Relaxed surfaces of B6SiLi (Cmce)

Miller indices refer to the conventional cell with roughly a = 6.1 Å, b = 11.0 Å, c = 8.4 Å. A slab's termination, or an adsorbate's site, needn't be the most stable one. Unless it was free, the lattice is the bulk crystal's, which may come from another functional.

A (010) slab (48 B, 8 Li and 8 Si atoms), relaxed in r2SCAN:
64
Lattice="6.1019 0 0 0 8.4106 0 0 0 23.3682" pbc="T T F"
Li 0 1.303 6.987
Li 3.051 2.902 6.987
Si 3.051 5.287 7.023
Si 0 7.328 7.023
B 3.051 0.406 7.468
B 0 3.799 7.468
B 0 5.473 7.84
B 3.051 7.143 7.84
B 1.454 4.478 8.048
B 4.648 4.478 8.048
B 1.597 8.138 8.048
B 4.505 8.138 8.048
B 2.07 1.399 8.514
B 4.032 1.399 8.514
B 0.981 2.806 8.514
B 5.121 2.806 8.514
B 0.981 5.601 9.376
B 5.121 5.601 9.376
B 2.07 7.015 9.376
B 4.032 7.015 9.376
B 1.612 0.268 9.827
B 4.49 0.268 9.827
B 1.439 3.937 9.827
B 4.663 3.937 9.827
B 3.051 1.266 10.07
B 0 2.939 10.07
B 0 4.661 10.586
B 3.051 7.955 10.586
Si 0 1.013 10.773
Si 3.051 3.192 10.773
Li 3.051 5.554 10.831
Li 0 7.062 10.831
Li 3.051 1.349 12.537
Li 0 2.857 12.537
Si 0 5.218 12.595
Si 3.051 7.397 12.595
B 0 0.455 12.782
B 3.051 3.75 12.782
B 3.051 5.471 13.298
B 0 7.145 13.298
B 1.612 4.473 13.542
B 4.49 4.473 13.542
B 1.439 8.142 13.542
B 4.663 8.142 13.542
B 0.981 1.396 13.992
B 5.121 1.396 13.992
B 2.07 2.809 13.992
B 4.032 2.809 13.992
B 2.07 5.604 14.854
B 4.032 5.604 14.854
B 0.981 7.012 14.854
B 5.121 7.012 14.854
B 1.454 0.272 15.32
B 4.648 0.272 15.32
B 1.597 3.933 15.32
B 4.505 3.933 15.32
B 0 1.268 15.528
B 3.051 2.938 15.528
B 3.051 4.612 15.9
B 0 8.004 15.9
Si 3.051 1.082 16.345
Si 0 3.123 16.345
Li 0 5.508 16.381
Li 3.051 7.108 16.381

A (110) slab (48 B, 8 Li and 8 Si atoms), relaxed in r2SCAN:
64
Lattice="6.2819 0 0 0 8.4106 0 0 0 23.654" pbc="T T F"
Li 1.693 5.127 6.469
B 5.746 5.384 7.101
Li 0.054 1.394 7.311
B 3.977 5.587 7.337
B 6.168 3.691 7.358
B 3.428 4.04 7.486
Si 0.122 7.112 7.659
B 3.322 0.192 7.779
B 4.762 2.857 7.795
Si 1.717 3.211 8.188
B 3.425 6.966 8.175
B 4.881 4.471 8.304
B 1.88 7.909 8.325
B 4.816 8.136 8.374
B 2.337 1.281 8.593
B 4.195 1.425 8.58
B 2.458 6.999 9.823
B 4.293 7.159 9.785
B 1.845 0.268 9.971
B 4.776 0.49 10.029
B 1.805 3.964 10.128
Si 4.912 5.259 10.133
B 3.211 1.41 10.233
Li 4.984 2.899 10.159
B 1.939 5.602 10.778
B 3.349 8.182 10.832
Li 0.227 7.057 10.892
Si 0.251 1.025 10.953
B 3.292 4.481 11.028
B 0.398 4.693 11.002
B 2.681 2.826 11.176
B 0.883 2.951 11.254
B 2.79 5.459 12.4
B 0.992 5.585 12.478
B 0.381 3.929 12.626
B 3.275 3.718 12.652
Si 3.423 7.385 12.701
B 0.324 0.229 12.822
Li 3.446 1.353 12.762
B 1.735 2.809 12.876
B 0.462 7.001 13.421
Si 5.043 3.152 13.521
B 1.868 4.446 13.526
Li 4.971 5.512 13.495
B 5.179 7.92 13.624
B 1.829 8.143 13.683
B 1.215 1.411 13.831
B 5.662 1.252 13.869
B 5.76 6.985 15.074
B 1.336 7.13 15.061
B 5.139 0.274 15.28
B 1.793 0.501 15.329
B 5.075 3.939 15.35
B 0.248 1.445 15.479
Si 1.956 5.2 15.466
B 5.193 5.554 15.859
B 0.351 8.218 15.875
Si 3.551 1.299 15.995
B 0.246 4.37 16.167
B 5.978 2.824 16.317
B 3.787 4.72 16.296
Li 3.62 7.016 16.343
B 4.209 3.026 16.553
Li 1.98 3.283 17.185

A (021) slab (72 B, 12 Li and 12 Si atoms), relaxed in r2SCAN with the first 36 atoms held:
96
Lattice="6.1019 0 0 3.0509 10.0445 0 0 0 27.854" pbc="T T F"
B 3.051 3.519 11.385
B 0.971 0.883 11.628
B 5.131 0.883 11.628
Li 3.051 6.09 11.992
Li 6.102 2.916 12.064
B 4.022 8.123 12.428
B 8.182 8.123 12.428
B 6.102 5.487 12.671
Li 3.051 1.653 12.889
B 4.482 9.78 12.902
B 7.722 9.78 12.902
B 6.102 0.789 13.168
B 5.131 6.934 13.204
B 7.073 6.934 13.204
Si 3.051 4.162 13.355
B 3.051 9.069 13.646
B 4.671 5.306 13.742
B 7.532 5.306 13.742
B 6.102 4.339 14.094
Si 6.102 9.674 14.105
Si 6.102 2.334 14.549
B 6.102 7.669 14.56
B 4.671 6.702 14.911
B 7.532 6.702 14.911
B 3.051 2.939 15.008
Si 3.051 7.846 15.299
B 5.131 5.074 15.45
B 7.073 5.074 15.45
B 3.051 1.175 15.486
Li 6.102 0.31 15.765
B 1.62 2.228 15.752
B 4.482 2.228 15.752
B 6.102 6.521 15.983
B 2.08 3.885 16.226
B 4.022 3.885 16.226
Li 6.102 9.092 16.59
Li 6.044 3.128 7.375
Li 2.153 0.459 7.513
B 6.105 6.481 7.484
B 5.219 5.137 8.037
B 6.995 5.126 8.03
B 3.061 2.55 8.197
Li 8.394 8.819 8.27
B 4.744 6.785 8.412
B 7.483 6.75 8.424
B 2.098 3.964 8.594
B 4.014 3.97 8.599
Si 6.095 1.107 8.681
B 6.123 7.765 8.68
B 1.618 2.308 9.142
B 4.504 2.319 9.144
B 6.114 6.122 9.289
Si 3.077 6.715 9.448
B 3.063 1.368 9.506
Si 6.091 9.409 9.909
B 3.053 4.687 9.971
B 1.625 3.703 10.329
B 4.481 3.702 10.332
B 3.048 10.014 10.408
Si 6.104 4.805 10.752
B 2.077 2.075 10.867
B 4.033 2.077 10.868
B 3.05 8.232 10.869
B 4.475 9.278 11.139
B 7.723 9.283 11.137
Li 6.098 7.411 11.211
Li 3.052 5.906 16.673
B 2.09 1.086 17.025
B 4.023 1.089 17.024
B 3.083 8.503 17.271
B 1.61 2.737 17.507
B 4.479 2.742 17.515
Li 6.067 4.593 17.464
B 3.025 3.776 17.748
B 4.058 9.943 17.792
B 8.191 9.933 17.786
Si 6.133 7.153 17.992
B 3.051 2.028 18.247
B 4.533 8.294 18.347
B 7.735 8.315 18.29
B 3.077 7.308 18.649
Si 6.093 2.623 18.767
B 6.085 0.647 19.149
Si 3.064 5.285 19.158
B 4.489 9.712 19.541
B 7.671 9.707 19.502
B 6.227 5.796 19.566
Si 3.047 0.829 19.935
B 4.805 4.891 19.982
B 3.909 8.144 19.951
B 8.245 8.058 20.006
B 6.198 4.145 20.154
B 3.029 9.461 20.318
B 7.528 5.077 20.439
B 7.576 6.629 20.514
Li 3.106 3.326 20.943

A (021) slab (72 B, 12 Li and 12 Si atoms), relaxed in r2SCAN with the first 36 atoms held:
96
Lattice="6.1019 0 0 3.0509 10.0445 0 0 0 27.854" pbc="T T F"
B 3.051 3.519 11.385
B 0.971 0.883 11.628
B 5.131 0.883 11.628
Li 3.051 6.09 11.992
Li 6.102 2.916 12.064
B 4.022 8.123 12.428
B 8.182 8.123 12.428
B 6.102 5.487 12.671
Li 3.051 1.653 12.889
B 4.482 9.78 12.902
B 7.722 9.78 12.902
B 6.102 0.789 13.168
B 5.131 6.934 13.204
B 7.073 6.934 13.204
Si 3.051 4.162 13.355
B 3.051 9.069 13.646
B 4.671 5.306 13.742
B 7.532 5.306 13.742
B 6.102 4.339 14.094
Si 6.102 9.674 14.105
Si 6.102 2.334 14.549
B 6.102 7.669 14.56
B 4.671 6.702 14.911
B 7.532 6.702 14.911
B 3.051 2.939 15.008
Si 3.051 7.846 15.299
B 5.131 5.074 15.45
B 7.073 5.074 15.45
B 3.051 1.175 15.486
Li 6.102 0.31 15.765
B 1.62 2.228 15.752
B 4.482 2.228 15.752
B 6.102 6.521 15.983
B 2.08 3.885 16.226
B 4.022 3.885 16.226
Li 6.102 9.092 16.59
Li 6.053 3.129 7.379
Li 2.15 0.465 7.516
B 6.105 6.481 7.484
B 5.218 5.137 8.037
B 6.995 5.126 8.03
B 3.06 2.549 8.195
Li 8.394 8.82 8.273
B 4.744 6.785 8.412
B 7.482 6.75 8.424
B 2.097 3.963 8.594
B 4.013 3.969 8.598
Si 6.095 1.106 8.681
B 6.123 7.765 8.681
B 1.613 2.307 9.144
B 4.503 2.317 9.142
B 6.113 6.122 9.289
Si 3.077 6.715 9.448
B 3.061 1.367 9.504
Si 6.09 9.409 9.909
B 3.053 4.687 9.97
B 1.625 3.703 10.33
B 4.481 3.702 10.331
B 3.048 10.015 10.408
Si 6.103 4.805 10.752
B 2.079 2.076 10.868
B 4.031 2.076 10.867
B 3.05 8.232 10.869
B 4.475 9.278 11.139
B 7.722 9.283 11.137
Li 6.1 7.411 11.211
Li 3.051 5.902 16.669
B 2.088 1.086 17.023
B 4.023 1.09 17.027
B 3.08 8.505 17.266
B 1.606 2.735 17.507
B 4.48 2.743 17.516
Li 6.059 4.603 17.481
B 3.022 3.777 17.75
B 4.056 9.941 17.785
B 8.192 9.936 17.788
Si 6.134 7.156 17.985
B 3.048 2.031 18.244
B 4.532 8.29 18.329
B 7.737 8.316 18.29
B 3.076 7.308 18.635
Si 6.093 2.625 18.771
B 6.097 0.643 19.146
Si 3.044 5.289 19.156
B 4.502 9.702 19.524
B 7.688 9.7 19.508
B 6.201 5.829 19.578
Si 3.055 0.812 19.918
B 3.928 8.123 19.94
B 4.783 4.957 20
B 8.258 8.048 20.005
B 6.159 4.155 20.148
B 3.047 9.449 20.31
B 7.501 5.072 20.436
B 7.573 6.624 20.508
Li 3.276 3.339 20.921

A (120) slab (120 B, 20 Li and 20 Si atoms), relaxed in r2SCAN:
160
Lattice="8.4106 0 0 0 16.4179 0 0 0 23.6451" pbc="T T F"
Li 5.84 3.844 6.426
Li 6.776 12.053 6.426
B 4.113 2.313 6.997
B 0.092 10.522 6.997
Li 7.944 6.287 7.081
Li 4.672 14.496 7.081
B 5.646 1.808 7.228
B 6.97 10.017 7.228
B 0.161 2.646 7.436
B 4.045 10.855 7.436
B 7.886 4.135 7.508
B 4.73 12.344 7.508
B 5.402 0.152 7.629
Si 3.136 3.892 7.591
B 7.214 8.361 7.629
Si 1.07 12.101 7.591
B 2.894 1.43 7.899
B 6.974 2.648 7.911
B 1.195 3.853 7.906
B 1.312 9.639 7.899
B 5.641 10.857 7.911
B 3.011 12.062 7.906
B 0.487 8.129 8.021
B 3.718 16.338 8.021
Li 2.791 7.919 8.199
Li 1.414 16.128 8.199
Si 5.5 7.876 8.389
Si 7.116 16.085 8.389
B 4.534 1.378 8.489
B 8.137 1.416 8.519
B 1.419 2.129 8.492
B 4.478 9.625 8.519
B 8.082 9.587 8.489
B 2.786 10.338 8.492
B 0.225 4.795 9.02
B 3.98 13.004 9.02
B 6.975 4.136 9.098
B 5.64 12.345 9.098
B 3.955 4.843 9.204
B 0.25 13.052 9.204
Si 0.941 6.64 9.425
Si 3.265 14.849 9.425
B 4.665 6.428 9.502
B 7.951 14.637 9.502
B 7.17 2.376 9.697
B 5.446 10.585 9.697
B 1.385 3.6 9.755
B 5.617 4.945 9.83
B 2.82 11.809 9.755
B 6.999 13.154 9.83
B 2.907 6.117 9.929
B 1.298 14.326 9.929
B 0.502 2.039 10.061
B 3.703 10.248 10.061
Si 5.264 1.929 10.226
Si 7.352 10.138 10.226
Li 2.902 1.88 10.297
Li 1.303 10.089 10.297
B 8.167 3.645 10.357
B 4.449 11.854 10.357
B 4.484 3.752 10.529
B 2.808 4.397 10.47
B 8.132 11.961 10.529
B 1.398 12.606 10.47
B 5.614 6.407 11.099
B 3.93 7.032 11.059
B 7.002 14.616 11.099
B 0.276 15.241 11.059
B 0.249 7.163 11.258
B 3.956 15.372 11.258
Li 7.075 0.65 11.456
Si 1.031 0.651 11.501
Si 3.174 8.86 11.501
Li 5.541 8.859 11.456
B 4.691 0.545 11.613
B 5.465 4.689 11.622
B 7.925 8.754 11.613
B 7.151 12.898 11.622
B 2.802 5.843 11.762
B 1.403 14.051 11.762
B 7.008 7.221 11.883
B 5.608 15.43 11.883
B 2.946 0.166 12.024
B 3.719 4.31 12.032
B 1.26 8.375 12.024
B 0.486 12.519 12.032
Si 7.38 4.204 12.144
Si 5.236 12.413 12.144
Li 1.335 4.205 12.189
Li 2.87 12.414 12.189
B 4.454 5.901 12.387
B 8.162 14.11 12.387
B 1.408 6.657 12.547
B 2.797 14.866 12.547
B 8.135 6.032 12.587
B 4.481 14.241 12.587
B 3.926 1.103 13.117
B 0.279 9.312 13.117
B 5.603 0.458 13.175
B 7.013 8.667 13.175
B 0.244 1.21 13.288
Li 5.508 2.975 13.348
B 3.961 9.419 13.288
Li 7.108 11.184 13.348
Si 3.147 2.926 13.419
Si 1.058 11.135 13.419
B 7.908 2.816 13.584
B 4.708 11.025 13.584
B 7.112 6.947 13.716
B 5.504 15.156 13.716
B 1.412 8.119 13.816
B 2.794 16.328 13.816
B 7.025 1.255 13.891
B 1.241 2.479 13.948
B 5.591 9.464 13.891
B 2.964 10.688 13.948
B 0.46 6.636 14.143
B 3.745 14.845 14.143
Si 5.146 6.424 14.22
Si 7.47 14.633 14.22
B 4.456 0.012 14.441
B 8.16 8.221 14.441
B 1.435 0.719 14.548
B 2.77 8.928 14.548
B 8.185 0.06 14.625
B 4.431 8.269 14.625
B 0.273 3.439 15.126
B 3.932 11.648 15.126
B 6.991 2.726 15.153
B 3.877 3.477 15.157
B 5.625 10.935 15.153
B 0.328 11.686 15.157
Si 1.294 5.188 15.256
Si 2.911 13.397 15.256
Li 6.997 5.145 15.446
Li 5.619 13.354 15.446
B 4.692 4.935 15.624
B 7.924 13.144 15.624
B 7.216 1.002 15.739
B 1.436 2.207 15.734
B 5.517 3.425 15.746
B 5.4 9.211 15.739
B 2.769 10.416 15.734
B 7.099 11.634 15.746
B 3.009 4.703 16.016
B 1.197 12.912 16.016
B 0.525 0.72 16.137
Si 5.275 0.963 16.054
B 3.681 8.929 16.137
Si 7.341 9.172 16.054
B 8.25 2.209 16.21
B 4.366 10.418 16.21
B 2.765 3.047 16.417
B 1.441 11.256 16.417
B 4.298 2.542 16.648
Li 3.739 6.776 16.564
B 8.318 10.751 16.648
Li 0.466 14.985 16.564
Li 2.57 1.011 17.219
Li 1.635 9.22 17.219
